Relaxed structures: MgScSe2I

Shear strain was applied to MgScSe2I between [001] and [100]. The strain is the decrease of the right angle between them, in hundredths of a radian. Indices refer to the conventional cell of the ordered crystal (I-4m2). Only the atoms relaxed in the strained cells.

MgScSe2I (I-4m2), +0.75% shear strain between [001] and [100], relaxed in PBEsol (VASP):
{"group": "Cm", "cell": {"a": 16.464, "b": 4.261, "c": 4.261, "beta": 104.57}, "sites": [["I", "2a", 0.2499, 0.5, 0.2503], ["Mg", "2a", 0.25, 0, 0.7494], ["Sc", "2a", 0, 0.5, 0.4972], ["Se", "2a", 0.0884, 0, 0.5923], ["Se", "2a", 0.4116, 0, 0.9108]]}

MgScSe2I (I-4m2), +1.5% shear strain between [001] and [100], relaxed in PBEsol (VASP):
{"group": "Cm", "cell": {"a": 16.433, "b": 4.261, "c": 4.261, "beta": 104.17}, "sites": [["I", "2a", 0.2498, 0.5, 0.2506], ["Mg", "2a", 0.25, 0, 0.7492], ["Sc", "2a", 0.0001, 0.5, 0.4942], ["Se", "2a", 0.0884, 0, 0.5962], ["Se", "2a", 0.4117, 0, 0.9098]]}

MgScSe2I (I-4m2), +2.25% shear strain between [001] and [100], relaxed in PBEsol (VASP):
{"group": "Cm", "cell": {"a": 16.403, "b": 4.261, "c": 4.261, "beta": 103.76}, "sites": [["I", "2a", 0.2499, 0.5, 0.2511], ["Mg", "2a", 0.25, 0, 0.7483], ["Sc", "2a", 0.0001, 0.5, 0.4914], ["Se", "2a", 0.0883, 0, 0.6004], ["Se", "2a", 0.4117, 0, 0.9089]]}
